Relaxed point defects in In4Sn3O12 (P-1)

Each is one defect in a periodic cell, named by the atoms that it adds and removes. Nearby atoms may have rearranged, and its site needn't be the most stable one. Unless it was free, the lattice is the bulk crystal's, which may come from another functional.

Ga in place of one Sn atom (GaIn24O72Sn17, charge -1), loosely relaxed in r2SCAN:
114
Lattice="-7.1883 6.1933 -0.009 2.0948 2.4185 -12.0969 -11.3367 -6.1997 -0.0059" pbc="T T T"
O -10.02 -2.869 -11.663
O -8.833 4.855 -11.653
O -2.649 4.856 -11.653
O -7.815 -1.336 -11.642
O -11.032 3.332 -11.647
O -4.86 3.334 -11.639
In -12.917 4.235 -11.486
In -6.75 4.232 -11.483
In -0.561 4.242 -11.468
Sn -10.931 1.31 -10.994
Sn -4.767 1.316 -10.968
Sn -5.765 7.518 -10.991
O -13.019 1.553 -10.946
O -6.856 1.561 -10.938
O -0.667 1.569 -10.928
O -10.597 -0.537 -10.199
O -4.464 -0.536 -10.168
O -5.465 5.667 -10.187
In -9.8 4.409 -9.852
In -3.618 4.423 -9.859
In -8.729 -1.744 -9.803
O -15.755 2.21 -9.704
O -9.595 2.204 -9.693
O -3.401 2.222 -9.689
O -6.419 -2.359 -9.435
O -7.434 3.848 -9.448
O -1.238 3.862 -9.421
Sn -13.832 1.821 -9.053
Sn -7.67 1.822 -9.033
Sn -1.479 1.848 -9.037
O -14.227 -0.149 -8.62
O -5.729 1.381 -8.577
O -9.052 6.054 -8.605
O -8.008 -0.131 -8.511
O -11.924 1.332 -8.547
O 0.426 1.362 -8.524
In -11.567 -0.803 -8.254
In -5.544 -0.78 -8.255
In -6.508 5.408 -8.276
O -9.752 -1.989 -7.951
O -10.829 4.197 -7.959
O -4.641 4.214 -7.96
In -9.568 -3.909 -7.169
In -10.572 2.235 -7.191
O -8.418 2.264 -7.178
In -4.419 2.272 -7.185
O -14.579 2.059 -7.127
O -2.247 2.113 -7.127
Sn -14.816 -0.657 -6.689
Sn -9.681 5.51 -6.682
O -12.806 -1.338 -6.6
O -6.677 -1.335 -6.566
Ga -8.658 -0.727 -6.648
O -10.401 0.161 -6.552
O -7.653 4.904 -6.56
O -4.318 0.19 -6.543
O -5.311 6.389 -6.532
O -11.128 -3.97 -5.573
O -12.127 2.235 -5.589
O -5.952 2.245 -5.583
O -8.779 -2.442 -5.545
O -9.794 3.76 -5.513
O -3.613 3.755 -5.536
Sn -6.774 -3.077 -5.446
Sn -7.786 3.092 -5.433
Sn -1.611 3.098 -5.428
In -11.961 0.138 -4.991
In -5.891 0.143 -4.956
O -14.152 0.27 -4.973
O -8.045 0.317 -5.033
O -1.854 0.317 -4.977
In -6.858 6.344 -4.929
O -11.796 -1.795 -4.15
O -5.614 -1.787 -4.135
O -6.632 4.4 -4.142
In -9.916 -2.993 -3.855
In -10.958 3.196 -3.837
In -4.767 3.191 -3.839
O -4.518 1.044 -3.591
O -16.84 1.052 -3.597
O -10.693 1.05 -3.571
O -7.37 -3.645 -3.512
O -8.403 2.555 -3.509
O -2.238 2.561 -3.502
Sn -14.933 0.571 -3.076
Sn -8.77 0.561 -3.109
Sn -2.608 0.572 -3.065
O -15.176 -1.443 -2.68
O -8.992 -1.445 -2.675
O -10.009 4.754 -2.67
O -13.025 0.193 -2.396
O -6.848 0.198 -2.421
O -0.665 0.209 -2.43
In -12.81 -2.005 -2.254
In -7.657 4.188 -2.25
In -6.64 -2.008 -2.247
O -10.961 -3.256 -1.934
O -11.983 2.941 -1.923
O -5.807 2.936 -1.926
O -15.768 0.852 -1.188
O -9.586 0.851 -1.194
O -3.419 0.856 -1.178
Sn -10.665 -5.101 -1.111
Sn -11.671 1.089 -1.12
Sn -5.507 1.087 -1.113
In -15.861 -1.84 -0.641
In -9.685 -1.834 -0.634
In -3.517 -1.833 -0.619
O -13.778 -2.457 -0.462
O -11.571 -0.932 -0.463
O -8.621 3.746 -0.455
O -6.414 5.263 -0.474
O -7.603 -2.45 -0.45
O -5.403 -0.927 -0.449

Ga in place of one Sn atom (GaIn24O72Sn17, charge +1), loosely relaxed in r2SCAN:
114
Lattice="-7.1883 6.1933 -0.009 2.0948 2.4185 -12.0969 -11.3367 -6.1997 -0.0059" pbc="T T T"
O -7.852 -1.394 -11.712
O -4.868 3.355 -11.662
O -8.796 4.911 -11.657
O -10.054 -2.982 -11.632
O -11.022 3.354 -11.627
O -2.664 4.868 -11.644
In -0.587 4.226 -11.451
In -6.74 4.27 -11.483
In -5.739 -1.931 -11.416
Sn -10.922 1.3 -10.995
Sn -4.769 1.314 -11.017
O -13.012 1.524 -10.967
O -6.844 1.537 -10.94
O -0.832 1.553 -10.9
Sn -5.992 7.524 -10.713
O -10.614 -0.573 -10.209
O -4.45 -0.518 -10.164
O -5.517 5.632 -10.136
In -8.742 -1.796 -9.876
In -9.781 4.421 -9.865
In -3.651 4.407 -9.861
O -15.717 2.168 -9.805
O -9.604 2.193 -9.676
O -3.48 2.213 -9.668
O -6.43 -2.362 -9.423
O -7.466 3.829 -9.445
O -1.283 3.834 -9.42
Sn -13.832 1.805 -9.071
Sn -7.67 1.818 -9.055
Sn -1.575 1.839 -9.006
O -14.233 -0.161 -8.629
O -8.033 -0.164 -8.613
O -11.926 1.329 -8.574
O 0.436 1.399 -8.641
O -9.016 6.042 -8.563
O -5.785 1.34 -8.488
In -11.642 -0.816 -8.293
In -5.488 -0.787 -8.254
In -6.536 5.358 -8.247
O -9.778 -2.027 -7.99
O -10.815 4.211 -7.968
O -4.653 4.18 -7.954
In -9.586 -3.938 -7.151
O -14.606 2.111 -7.167
In -10.596 2.255 -7.217
In -4.451 2.251 -7.151
O -8.426 2.086 -7.135
O -2.273 2.073 -7.092
Sn -14.837 -0.702 -6.718
Sn -8.643 -0.69 -6.686
O -12.822 -1.367 -6.616
O -6.644 -1.339 -6.567
O -10.478 0.158 -6.577
O -7.668 4.841 -6.555
Sn -9.68 5.502 -6.646
O -5.343 6.365 -6.587
O -4.312 0.173 -6.479
O -11.141 -3.991 -5.607
O -12.128 2.223 -5.608
O -8.785 -2.462 -5.525
O -5.957 2.223 -5.532
O -9.803 3.717 -5.531
O -3.626 3.75 -5.526
Sn -6.767 -3.116 -5.442
Sn -7.801 3.053 -5.433
Sn -1.613 3.096 -5.423
O -14.155 0.297 -5.057
In -11.989 0.131 -4.973
O -8.026 0.309 -4.985
In -5.848 0.15 -4.871
O -1.839 0.26 -4.923
In -6.848 6.338 -4.922
O -11.78 -1.806 -4.175
O -5.614 -1.797 -4.137
O -6.646 4.399 -4.145
In -9.933 -3.031 -3.815
In -10.964 3.175 -3.843
In -4.789 3.227 -3.824
O -16.768 1.058 -3.703
O -10.678 1.04 -3.605
O -4.534 1.093 -3.467
O -14.533 2.534 -3.519
O -8.41 2.543 -3.505
O -2.212 2.544 -3.513
Sn -14.908 0.537 -3.171
Sn -8.79 0.556 -3.065
Sn -2.585 0.588 -3.017
O -15.099 -1.464 -2.711
O -9.002 -1.455 -2.654
O -10.001 4.741 -2.666
O -12.996 0.203 -2.451
O -6.851 0.22 -2.446
In -12.802 -1.996 -2.272
O -0.677 0.218 -2.303
In -7.754 4.219 -2.321
In -6.647 -2.017 -2.246
O -11.014 -3.266 -1.929
O -11.978 2.945 -1.926
O -5.855 3.063 -1.845
O -15.564 0.781 -1.167
O -9.587 0.921 -1.19
O -3.427 0.822 -1.131
Sn -11.68 1.103 -1.113
Sn -5.518 1.117 -1.139
Ga -11.04 -4.898 -1.032
O -16.813 0.011 -0.991
In -15.797 -1.899 -0.655
In -9.709 -1.892 -0.624
In -3.528 -1.796 -0.635
O -13.743 -2.496 -0.472
O -7.612 -2.49 -0.455
O -11.566 -0.91 -0.459
O -5.439 -0.917 -0.489
O -8.466 3.955 -0.376

Ga in place of one Sn atom (GaIn24O72Sn17, charge +3), loosely relaxed in r2SCAN:
114
Lattice="-7.1883 6.1933 -0.009 2.0948 2.4185 -12.0969 -11.3367 -6.1997 -0.0059" pbc="T T T"
O -8.673 4.562 -11.905
O -11.07 3.323 -11.756
O -4.818 3.353 -11.659
O -10.051 -2.875 -11.568
O -7.834 -1.378 -11.615
O -2.604 4.929 -11.595
In -12.942 4.179 -11.453
In -6.638 4.276 -11.385
In -0.543 4.315 -11.44
Sn -10.916 1.333 -11.056
O -6.889 1.743 -11.081
Sn -4.775 1.317 -10.952
O -0.755 1.483 -10.94
O -12.982 1.585 -10.881
Sn -5.819 7.521 -10.883
O -4.336 -0.564 -10.207
O -10.65 -0.489 -10.172
O -5.427 5.661 -10.134
In -9.718 4.403 -9.922
In -8.837 -1.788 -9.83
O -9.608 2.226 -9.778
In -3.568 4.454 -9.81
O -3.427 2.231 -9.666
O -15.746 2.234 -9.641
O -6.372 -2.337 -9.4
O -7.478 3.87 -9.43
O -1.264 3.856 -9.411
Sn -7.69 1.83 -9.129
Sn -1.496 1.84 -9.057
Sn -13.829 1.857 -8.994
O -8.064 -0.14 -8.66
O -5.739 1.32 -8.726
O 0.457 1.398 -8.642
O -8.994 6.036 -8.632
O -14.206 -0.125 -8.542
O -11.961 1.358 -8.379
In -5.428 -0.82 -8.283
In -6.515 5.418 -8.265
In -11.717 -0.765 -8.243
O -4.658 4.186 -7.959
O -9.855 -1.937 -7.922
O -10.73 4.173 -7.915
In -4.393 2.233 -7.278
In -9.607 -3.913 -7.199
O -8.423 2.048 -7.206
O -2.219 2.051 -7.123
O -14.64 2.216 -7.107
In -10.609 2.25 -7.08
Sn -14.876 -0.724 -6.665
Sn -8.673 -0.613 -6.725
Sn -9.633 5.503 -6.712
O -6.657 -1.245 -6.554
O -4.291 0.168 -6.592
O -7.671 4.793 -6.595
O -5.367 6.371 -6.57
O -12.838 -1.334 -6.532
O -10.493 0.214 -6.344
O -11.11 -3.996 -5.585
O -5.923 2.193 -5.646
O -8.802 -2.308 -5.464
Sn -7.751 2.986 -5.504
O -3.625 3.701 -5.533
Sn -6.847 -3.06 -5.389
O -12.177 2.253 -5.402
Sn -1.595 3.079 -5.447
O -9.718 3.559 -5.4
In -5.82 0.161 -4.986
O -1.855 0.214 -4.966
O -14.287 0.337 -5.026
O -8.073 0.498 -5.008
In -6.886 6.264 -4.956
In -12.138 0.149 -4.85
O -11.739 -1.791 -4.13
O -5.759 -1.727 -4.071
O -6.737 4.278 -4.145
In -9.929 -3.082 -3.83
In -4.767 3.156 -3.828
In -11.062 3.255 -3.786
O -16.937 0.965 -3.592
O -4.502 1.008 -3.571
O -7.537 -3.645 -3.489
Ga -9.138 0.172 -3.543
O -2.193 2.514 -3.535
O -10.698 1.06 -3.209
Sn -15.043 0.528 -3.103
Sn -2.591 0.542 -3.05
O -8.213 2.423 -3.141
O -15.179 -1.474 -2.705
O -10.03 4.716 -2.659
O -8.959 -1.407 -2.63
O -13.093 0.182 -2.595
O -6.807 0.532 -2.486
O -0.685 0.178 -2.363
In -12.82 -2.05 -2.299
O -8.052 1.232 -2.265
In -6.751 -2.031 -2.203
In -7.552 4.241 -2.114
O -10.948 -3.288 -1.909
O -12.123 2.977 -1.919
O -5.72 2.988 -1.87
Sn -11.868 1.09 -1.259
O -15.799 0.78 -1.174
Sn -10.699 -5.132 -1.053
O -3.356 0.891 -1.147
Sn -5.386 1.178 -1.002
In -9.725 -1.937 -0.603
In -3.534 -1.864 -0.636
In -15.839 -1.746 -0.617
O -5.458 -0.902 -0.561
O -11.509 -0.845 -0.636
O -13.74 -2.387 -0.472
O -7.65 -2.475 -0.387
O -8.627 3.733 -0.396
O -6.434 5.268 -0.376

Ga in place of one Sn atom (GaIn24O72Sn17, atomic moments summing to 0.9 μB), loosely relaxed in r2SCAN:
114
Lattice="-7.1883 6.1933 -0.009 2.0948 2.4185 -12.0969 -11.3367 -6.1997 -0.0059" pbc="T T T"
O -7.816 -1.333 -11.663
O -11.047 3.33 -11.674
O -4.855 3.333 -11.663
O -2.66 4.858 -11.67
O -10.024 -2.862 -11.647
O -8.828 4.862 -11.643
In -6.75 4.209 -11.517
In -0.58 4.237 -11.481
In -12.925 4.252 -11.484
Sn -10.942 1.309 -11.002
Sn -4.756 1.314 -11.004
Sn -5.777 7.511 -10.985
O -13.023 1.556 -10.939
O -6.848 1.578 -10.948
O -0.677 1.562 -10.93
O -10.638 -0.536 -10.194
O -4.45 -0.533 -10.179
O -5.478 5.657 -10.19
In -8.781 -1.772 -9.86
In -3.632 4.417 -9.875
In -9.792 4.419 -9.848
O -15.778 2.209 -9.681
O -9.608 2.211 -9.698
O -3.424 2.205 -9.693
O -6.425 -2.345 -9.431
O -7.448 3.844 -9.445
O -1.271 3.848 -9.437
Sn -13.848 1.836 -9.054
Sn -7.673 1.835 -9.058
Sn -1.498 1.838 -9.043
O -14.219 -0.149 -8.618
O -8.041 -0.143 -8.597
O -9.048 6.048 -8.596
O -11.946 1.352 -8.532
O -5.767 1.356 -8.534
O 0.411 1.356 -8.531
In -11.669 -0.796 -8.288
In -5.499 -0.781 -8.265
In -6.521 5.398 -8.279
O -9.803 -1.985 -7.96
O -10.822 4.207 -7.955
O -4.643 4.198 -7.968
In -9.586 -3.933 -7.184
In -10.61 2.262 -7.189
In -4.432 2.257 -7.174
O -14.59 2.096 -7.132
O -8.444 2.099 -7.145
O -2.255 2.103 -7.125
Sn -14.837 -0.687 -6.697
Sn -8.655 -0.663 -6.652
Sn -9.675 5.522 -6.67
O -12.826 -1.348 -6.59
O -6.643 -1.333 -6.566
O -10.501 0.178 -6.551
O -7.666 4.842 -6.567
O -4.318 0.183 -6.511
O -5.329 6.366 -6.539
O -11.115 -3.977 -5.565
O -5.964 2.233 -5.561
O -8.779 -2.466 -5.541
O -12.121 2.22 -5.534
O -9.804 3.737 -5.525
O -3.623 3.744 -5.528
Sn -6.769 -3.105 -5.43
Sn -7.817 3.035 -5.43
Sn -1.604 3.081 -5.43
In -12.013 0.129 -4.956
O -14.185 0.299 -5.001
O -8.05 0.31 -4.952
O -1.839 0.307 -4.967
In -5.894 0.163 -4.875
In -6.856 6.326 -4.918
O -11.779 -1.795 -4.159
O -5.627 -1.792 -4.139
O -6.697 4.356 -4.126
In -9.896 -2.99 -3.824
In -10.963 3.239 -3.823
In -4.762 3.202 -3.829
O -10.504 1.055 -3.664
O -16.833 1.031 -3.594
O -4.502 1.057 -3.552
O -7.388 -3.639 -3.507
O -8.482 2.464 -3.505
O -2.227 2.568 -3.506
Sn -14.917 0.578 -3.081
Sn -2.588 0.589 -3.052
Ga -8.709 0.509 -3.033
O -15.127 -1.425 -2.68
O -8.968 -1.407 -2.69
O -9.985 4.764 -2.672
O -12.883 0.245 -2.539
O -6.861 0.237 -2.463
O -0.654 0.212 -2.421
In -12.786 -2.009 -2.255
In -6.681 -1.962 -2.262
In -7.686 4.178 -2.243
O -10.951 -3.255 -1.938
O -11.964 2.927 -1.942
O -5.811 2.965 -1.937
O -15.737 0.844 -1.19
O -9.604 0.829 -1.238
O -3.417 0.845 -1.171
Sn -5.516 1.09 -1.158
Sn -10.652 -5.1 -1.109
Sn -11.655 1.104 -1.064
In -9.672 -1.786 -0.671
In -15.864 -1.83 -0.639
In -3.52 -1.821 -0.625
O -13.784 -2.448 -0.473
O -7.604 -2.447 -0.454
O -11.59 -0.939 -0.465
O -5.41 -0.931 -0.487
O -8.628 3.742 -0.453
O -6.412 5.276 -0.455

Ga in place of one Sn atom (GaIn24O72Sn17, charge +2, atomic moments summing to 0.9 μB), loosely relaxed in r2SCAN:
114
Lattice="-7.1883 6.1933 -0.009 2.0948 2.4185 -12.0969 -11.3367 -6.1997 -0.0059" pbc="T T T"
O -8.647 4.547 -11.895
O -7.823 -1.326 -11.656
O -11.055 3.347 -11.721
O -10.016 -2.856 -11.611
O -2.562 4.98 -11.605
O -4.69 3.398 -11.487
In -12.947 4.21 -11.486
In -6.595 4.245 -11.376
In -0.495 4.35 -11.437
O -6.842 1.768 -11.074
Sn -10.915 1.353 -11.029
Sn -5.775 7.521 -10.968
Sn -4.749 1.342 -10.94
O -0.698 1.455 -10.937
O -12.992 1.608 -10.907
O -10.619 -0.481 -10.173
O -4.36 -0.541 -10.242
O -5.436 5.69 -10.147
In -8.779 -1.78 -9.857
In -9.716 4.409 -9.94
O -9.575 2.23 -9.764
In -3.543 4.439 -9.816
O -15.745 2.222 -9.679
O -3.377 2.185 -9.635
O -6.418 -2.325 -9.437
O -7.453 3.88 -9.409
O -1.24 3.855 -9.432
Sn -7.67 1.849 -9.098
Sn -1.46 1.837 -9.045
Sn -13.827 1.852 -9.026
O -5.726 1.343 -8.704
O -14.176 -0.135 -8.571
O -8.031 -0.125 -8.628
O 0.456 1.397 -8.566
O -8.992 6.03 -8.646
O -11.924 1.372 -8.469
In -5.447 -0.812 -8.313
In -11.685 -0.765 -8.244
In -6.503 5.439 -8.25
O -9.82 -1.948 -7.954
O -10.784 4.198 -8.017
O -4.641 4.208 -7.971
In -4.412 2.257 -7.257
In -9.588 -3.913 -7.165
O -8.418 2.086 -7.161
O -14.589 2.133 -7.119
O -2.237 2.06 -7.128
In -10.608 2.282 -7.131
Sn -14.853 -0.698 -6.673
Sn -8.66 -0.662 -6.703
Sn -9.663 5.514 -6.727
O -12.83 -1.344 -6.554
O -6.627 -1.328 -6.588
O -4.31 0.188 -6.599
O -7.667 4.858 -6.561
O -5.343 6.379 -6.529
O -10.48 0.214 -6.395
O -11.133 -3.985 -5.563
O -5.951 2.203 -5.607
O -9.847 3.744 -5.571
O -8.797 -2.436 -5.542
Sn -7.803 3.059 -5.451
O -3.637 3.717 -5.537
Sn -6.8 -3.1 -5.405
O -12.129 2.225 -5.409
Sn -1.626 3.066 -5.444
In -5.819 0.132 -5.023
O -14.244 0.313 -5.004
O -8.004 0.276 -4.986
O -1.91 0.272 -4.968
In -6.913 6.312 -4.91
In -12.082 0.135 -4.842
O -11.807 -1.816 -4.138
O -5.73 -1.745 -4.079
O -6.687 4.336 -4.132
In -9.924 -2.991 -3.833
In -4.798 3.145 -3.832
In -10.927 3.199 -3.804
O -8.567 2.461 -3.615
O -7.499 -3.667 -3.507
O -16.947 1.027 -3.547
O -2.312 2.525 -3.528
Ga -8.976 0.502 -3.431
O -4.645 0.948 -3.417
O -10.765 0.975 -3.182
Sn -15.053 0.522 -3.108
Sn -2.631 0.546 -3.041
O -15.234 -1.484 -2.695
O -8.946 -1.329 -2.714
O -10.036 4.73 -2.641
O -13.146 0.153 -2.517
O -0.706 0.164 -2.424
In -12.853 -2.053 -2.298
In -7.697 4.106 -2.257
In -6.729 -2.082 -2.247
O -7.096 0.485 -2.055
O -10.97 -3.257 -1.933
O -5.819 2.926 -1.894
O -12.077 2.973 -1.92
O -8.287 0.909 -1.561
Sn -11.85 1.073 -1.262
O -15.801 0.786 -1.175
Sn -10.704 -5.133 -1.136
O -3.308 0.919 -1.118
Sn -5.331 1.194 -0.965
In -9.687 -1.884 -0.667
In -15.862 -1.726 -0.627
O -5.425 -0.878 -0.567
O -11.478 -0.825 -0.594
In -10.715 4.295 -0.63
O -13.734 -2.347 -0.461
O -8.618 3.683 -0.452
O -7.626 -2.443 -0.427
O -6.455 5.259 -0.45
